Relaxed surfaces of MoSi2 (Pnma)

Miller indices refer to the conventional cell with roughly a = 6.1 Å, b = 3.3 Å, c = 8.3 Å. A slab's termination, or an adsorbate's site, needn't be the most stable one. Unless it was free, the lattice is the bulk crystal's, which may come from another functional.

A (102) slab (12 Mo and 24 Si atoms), relaxed in r2SCAN:
36
Lattice="3.3329 0 0 0 14.7169 0 0 0 24.4946" pbc="T T F"
Si 0.833 13.683 7.71
Si 2.5 2.523 7.927
Si 2.5 9.291 7.958
Si 2.5 6.295 8.102
Mo 0.833 4.427 8.468
Mo 2.5 11.868 8.524
Mo 2.5 0.228 9.135
Mo 0.833 7.726 9.197
Si 0.833 10.232 9.482
Si 0.833 2.076 9.831
Si 0.833 13.091 10.052
Si 2.5 4.003 10.304
Si 0.833 5.716 10.715
Si 2.5 11.3 11.113
Si 2.5 7.616 11.202
Si 2.5 14.239 11.52
Mo 2.5 2.058 11.878
Mo 0.833 9.453 11.935
Mo 2.5 5.264 12.559
Mo 0.833 12.659 12.617
Si 0.833 0.478 12.975
Si 0.833 7.101 13.292
Si 0.833 3.416 13.382
Si 2.5 9.001 13.78
Si 0.833 10.714 14.19
Si 2.5 1.625 14.442
Si 2.5 12.641 14.663
Si 2.5 4.485 15.013
Mo 2.5 6.991 15.297
Mo 0.833 14.489 15.359
Mo 0.833 2.849 15.97
Mo 2.5 10.29 16.027
Si 0.833 8.422 16.392
Si 0.833 5.426 16.536
Si 0.833 12.194 16.567
Si 2.5 1.034 16.785

A (102) slab with C added as an adsorbate (1 C, 24 Mo and 48 Si atoms), relaxed in r2SCAN with the first 36 atoms held:
73
Lattice="6.6659 0 0 0 14.7169 0 0 0 24.4946" pbc="T T F"
Si 0.833 13.683 6.46
Si 4.166 13.683 6.46
Si 2.5 2.523 6.677
Si 5.833 2.523 6.677
Si 2.5 9.291 6.708
Si 5.833 9.291 6.708
Si 2.5 6.295 6.852
Si 5.833 6.295 6.852
Mo 0.833 4.427 7.218
Mo 4.166 4.427 7.218
Mo 2.5 11.868 7.274
Mo 5.833 11.868 7.274
Mo 2.5 0.228 7.885
Mo 5.833 0.228 7.885
Mo 0.833 7.726 7.947
Mo 4.166 7.726 7.947
Si 0.833 10.232 8.232
Si 4.166 10.232 8.232
Si 0.833 2.076 8.581
Si 4.166 2.076 8.581
Si 0.833 13.091 8.802
Si 4.166 13.091 8.802
Si 2.5 4.003 9.054
Si 5.833 4.003 9.054
Si 0.833 5.716 9.465
Si 4.166 5.716 9.465
Si 2.5 11.3 9.863
Si 5.833 11.3 9.863
Si 2.5 7.616 9.952
Si 5.833 7.616 9.952
Si 2.5 14.239 10.27
Si 5.833 14.239 10.27
Mo 2.5 2.058 10.628
Mo 5.833 2.058 10.628
Mo 0.833 9.453 10.685
Mo 4.166 9.453 10.685
Mo 2.5 5.257 11.291
Mo 5.833 5.277 11.317
Mo 0.83 12.67 11.361
Mo 4.169 12.67 11.361
Si 0.834 0.479 11.725
Si 4.165 0.479 11.725
Si 0.835 3.424 12.122
Si 4.165 3.424 12.122
Si 0.84 7.102 12.096
Si 4.159 7.102 12.097
Si 2.5 9.018 12.517
Si 5.833 8.991 12.568
Si 0.826 10.72 12.934
Si 4.173 10.72 12.934
Si 2.5 1.629 13.188
Si 5.833 1.624 13.183
Si 5.833 12.635 13.417
Si 2.5 12.66 13.398
Si 2.5 4.513 13.742
Si 5.833 4.509 13.764
Mo 2.499 7.022 14.08
Mo 0.833 14.501 14.115
Mo 4.166 14.501 14.115
Mo 5.834 7.019 14.195
Mo 0.834 2.854 14.702
Mo 4.165 2.854 14.702
Mo 2.5 10.28 14.726
Mo 5.832 10.297 14.766
Si 0.838 5.391 15.276
Si 4.162 5.392 15.276
Si 0.852 12.158 15.284
Si 4.147 12.159 15.284
Si 2.5 1.046 15.532
Si 5.833 1.062 15.532
Si 0.818 8.415 15.468
Si 4.182 8.415 15.468
C 2.5 8.371 16.015

A (102) slab with C added as an adsorbate (1 C, 24 Mo and 48 Si atoms), relaxed in r2SCAN with the first 36 atoms held:
73
Lattice="6.6659 0 0 0 14.7169 0 0 0 24.4946" pbc="T T F"
Si 0.833 13.683 6.46
Si 4.166 13.683 6.46
Si 2.5 2.523 6.677
Si 5.833 2.523 6.677
Si 2.5 9.291 6.708
Si 5.833 9.291 6.708
Si 2.5 6.295 6.852
Si 5.833 6.295 6.852
Mo 0.833 4.427 7.218
Mo 4.166 4.427 7.218
Mo 2.5 11.868 7.274
Mo 5.833 11.868 7.274
Mo 2.5 0.228 7.885
Mo 5.833 0.228 7.885
Mo 0.833 7.726 7.947
Mo 4.166 7.726 7.947
Si 0.833 10.232 8.232
Si 4.166 10.232 8.232
Si 0.833 2.076 8.581
Si 4.166 2.076 8.581
Si 0.833 13.091 8.802
Si 4.166 13.091 8.802
Si 2.5 4.003 9.054
Si 5.833 4.003 9.054
Si 0.833 5.716 9.465
Si 4.166 5.716 9.465
Si 2.5 11.3 9.863
Si 5.833 11.3 9.863
Si 2.5 7.616 9.952
Si 5.833 7.616 9.952
Si 2.5 14.239 10.27
Si 5.833 14.239 10.27
Mo 2.5 2.058 10.628
Mo 5.833 2.058 10.628
Mo 0.833 9.453 10.685
Mo 4.166 9.453 10.685
Mo 2.501 5.262 11.307
Mo 5.831 5.262 11.307
Mo 0.833 12.656 11.356
Mo 4.166 12.663 11.373
Si 0.833 0.481 11.725
Si 4.166 0.485 11.731
Si 4.166 7.098 12.049
Si 0.833 3.409 12.125
Si 4.166 3.409 12.139
Si 0.833 7.096 12.05
Si 2.499 8.998 12.53
Si 5.833 8.998 12.53
Si 0.833 10.715 12.933
Si 4.166 10.716 12.947
Si 2.513 1.618 13.218
Si 5.819 1.618 13.218
Si 2.504 12.654 13.417
Si 5.828 12.654 13.416
Si 2.492 4.491 13.775
Si 5.84 4.491 13.775
Mo 2.501 6.995 14.05
Mo 5.832 6.995 14.05
Mo 0.833 14.505 14.092
Mo 4.167 14.483 14.14
Mo 0.833 2.828 14.697
Mo 4.166 2.837 14.725
Mo 2.492 10.283 14.776
Mo 5.841 10.283 14.776
Si 4.166 8.415 15.142
Si 0.833 8.416 15.16
Si 0.833 5.403 15.321
Si 4.166 5.399 15.301
Si 0.833 12.158 15.282
Si 4.167 12.205 15.332
Si 2.553 1.038 15.676
Si 5.78 1.039 15.676
C 0.834 0.994 16.083

A (102) slab with O added as an adsorbate (24 Mo, 1 O and 48 Si atoms), relaxed in r2SCAN with the first 36 atoms held:
73
Lattice="6.6659 0 0 0 14.7169 0 0 0 24.4946" pbc="T T F"
Si 0.833 13.683 6.46
Si 4.166 13.683 6.46
Si 2.5 2.523 6.677
Si 5.833 2.523 6.677
Si 2.5 9.291 6.708
Si 5.833 9.291 6.708
Si 2.5 6.295 6.852
Si 5.833 6.295 6.852
Mo 0.833 4.427 7.218
Mo 4.166 4.427 7.218
Mo 2.5 11.868 7.274
Mo 5.833 11.868 7.274
Mo 2.5 0.228 7.885
Mo 5.833 0.228 7.885
Mo 0.833 7.726 7.947
Mo 4.166 7.726 7.947
Si 0.833 10.232 8.232
Si 4.166 10.232 8.232
Si 0.833 2.076 8.581
Si 4.166 2.076 8.581
Si 0.833 13.091 8.802
Si 4.166 13.091 8.802
Si 2.5 4.003 9.054
Si 5.833 4.003 9.054
Si 0.833 5.716 9.465
Si 4.166 5.716 9.465
Si 2.5 11.3 9.863
Si 5.833 11.3 9.863
Si 2.5 7.616 9.952
Si 5.833 7.616 9.952
Si 2.5 14.239 10.27
Si 5.833 14.239 10.27
Mo 2.5 2.058 10.628
Mo 5.833 2.058 10.628
Mo 0.833 9.453 10.685
Mo 4.166 9.453 10.685
Mo 2.5 5.264 11.309
Mo 5.833 5.267 11.307
Mo 0.833 12.659 11.364
Mo 4.166 12.659 11.364
Si 0.837 0.484 11.723
Si 4.162 0.484 11.723
Si 0.835 7.102 12.04
Si 4.165 7.102 12.04
Si 0.835 3.418 12.139
Si 4.164 3.418 12.139
Si 2.5 8.996 12.529
Si 5.833 9.002 12.522
Si 0.834 10.71 12.937
Si 4.165 10.71 12.937
Si 5.833 1.583 13.21
Si 2.5 1.661 13.208
Si 2.5 12.631 13.4
Si 5.833 12.643 13.398
Si 5.833 4.512 13.736
Si 2.5 4.468 13.774
Mo 5.833 7.01 14.034
Mo 2.5 6.983 14.053
Mo 0.853 14.481 14.109
Mo 4.146 14.481 14.109
Mo 0.777 2.869 14.737
Mo 4.223 2.869 14.737
Mo 2.5 10.289 14.776
Mo 5.833 10.291 14.778
Si 0.834 8.416 15.15
Si 4.166 8.416 15.15
Si 0.826 5.432 15.276
Si 4.173 5.432 15.276
Si 0.837 12.175 15.29
Si 4.163 12.175 15.29
Si 2.5 1.036 15.537
Si 5.833 0.676 15.63
O 5.833 2.215 16.199

A (102) slab with O added as an adsorbate (24 Mo, 1 O and 48 Si atoms), relaxed in r2SCAN with the first 36 atoms held:
73
Lattice="6.6659 0 0 0 14.7169 0 0 0 24.4946" pbc="T T F"
Si 0.833 13.683 6.46
Si 4.166 13.683 6.46
Si 2.5 2.523 6.677
Si 5.833 2.523 6.677
Si 2.5 9.291 6.708
Si 5.833 9.291 6.708
Si 2.5 6.295 6.852
Si 5.833 6.295 6.852
Mo 0.833 4.427 7.218
Mo 4.166 4.427 7.218
Mo 2.5 11.868 7.274
Mo 5.833 11.868 7.274
Mo 2.5 0.228 7.885
Mo 5.833 0.228 7.885
Mo 0.833 7.726 7.947
Mo 4.166 7.726 7.947
Si 0.833 10.232 8.232
Si 4.166 10.232 8.232
Si 0.833 2.076 8.581
Si 4.166 2.076 8.581
Si 0.833 13.091 8.802
Si 4.166 13.091 8.802
Si 2.5 4.003 9.054
Si 5.833 4.003 9.054
Si 0.833 5.716 9.465
Si 4.166 5.716 9.465
Si 2.5 11.3 9.863
Si 5.833 11.3 9.863
Si 2.5 7.616 9.952
Si 5.833 7.616 9.952
Si 2.5 14.239 10.27
Si 5.833 14.239 10.27
Mo 2.5 2.058 10.628
Mo 5.833 2.058 10.628
Mo 0.833 9.453 10.685
Mo 4.166 9.453 10.685
Mo 2.501 5.264 11.314
Mo 5.831 5.264 11.314
Mo 0.833 12.66 11.366
Mo 4.166 12.661 11.367
Si 0.833 0.477 11.724
Si 4.166 0.48 11.725
Si 0.833 7.106 12.031
Si 4.166 7.106 12.04
Si 0.833 3.407 12.129
Si 4.166 3.406 12.13
Si 2.501 9.01 12.533
Si 5.831 9.01 12.533
Si 0.833 10.718 12.938
Si 4.166 10.718 12.947
Si 2.497 1.62 13.199
Si 5.835 1.62 13.199
Si 2.5 12.64 13.415
Si 5.832 12.639 13.414
Si 2.488 4.478 13.738
Si 5.843 4.478 13.738
Mo 2.493 6.988 14.048
Mo 5.839 6.988 14.048
Mo 0.833 14.491 14.107
Mo 4.166 14.491 14.099
Mo 0.833 2.855 14.721
Mo 4.166 2.861 14.793
Mo 2.488 10.289 14.775
Mo 5.844 10.289 14.775
Si 0.833 8.405 15.191
Si 4.166 8.41 15.168
Si 0.833 5.425 15.299
Si 4.166 5.575 15.276
Si 0.833 12.191 15.312
Si 4.166 12.197 15.316
Si 2.498 1.025 15.538
Si 5.835 1.026 15.539
O 4.166 4.329 16.301

A (102) slab (24 Mo and 48 Si atoms), relaxed in r2SCAN with the first 36 atoms held:
72
Lattice="6.6659 0 0 0 14.7169 0 0 0 24.4946" pbc="T T F"
Si 0.833 13.683 6.46
Si 4.166 13.683 6.46
Si 2.5 2.523 6.677
Si 5.833 2.523 6.677
Si 2.5 9.291 6.708
Si 5.833 9.291 6.708
Si 2.5 6.295 6.852
Si 5.833 6.295 6.852
Mo 0.833 4.427 7.218
Mo 4.166 4.427 7.218
Mo 2.5 11.868 7.274
Mo 5.833 11.868 7.274
Mo 2.5 0.228 7.885
Mo 5.833 0.228 7.885
Mo 0.833 7.726 7.947
Mo 4.166 7.726 7.947
Si 0.833 10.232 8.232
Si 4.166 10.232 8.232
Si 0.833 2.076 8.581
Si 4.166 2.076 8.581
Si 0.833 13.091 8.802
Si 4.166 13.091 8.802
Si 2.5 4.003 9.054
Si 5.833 4.003 9.054
Si 0.833 5.716 9.465
Si 4.166 5.716 9.465
Si 2.5 11.3 9.863
Si 5.833 11.3 9.863
Si 2.5 7.616 9.952
Si 5.833 7.616 9.952
Si 2.5 14.239 10.27
Si 5.833 14.239 10.27
Mo 2.5 2.058 10.628
Mo 5.833 2.058 10.628
Mo 0.833 9.453 10.685
Mo 4.166 9.453 10.685
Mo 2.5 5.262 11.309
Mo 5.833 5.262 11.309
Mo 0.833 12.659 11.368
Mo 4.166 12.659 11.368
Si 0.832 0.479 11.725
Si 4.167 0.479 11.725
Si 0.833 7.101 12.042
Si 4.166 7.101 12.042
Si 0.834 3.416 12.133
Si 4.166 3.416 12.133
Si 2.5 9 12.529
Si 5.833 9 12.529
Si 0.833 10.714 12.942
Si 4.166 10.714 12.942
Si 2.5 1.622 13.193
Si 5.833 1.627 13.193
Si 2.5 12.64 13.414
Si 5.833 12.64 13.413
Si 2.5 4.484 13.764
Si 5.833 4.484 13.764
Mo 2.5 6.99 14.047
Mo 5.833 6.989 14.045
Mo 0.833 14.488 14.109
Mo 4.166 14.488 14.109
Mo 0.834 2.848 14.721
Mo 4.165 2.848 14.721
Mo 2.5 10.285 14.778
Mo 5.833 10.285 14.779
Si 0.833 8.417 15.147
Si 4.166 8.417 15.147
Si 0.832 5.428 15.286
Si 4.167 5.428 15.286
Si 0.833 12.189 15.315
Si 4.167 12.189 15.315
Si 2.5 1.035 15.539
Si 5.833 1.034 15.536
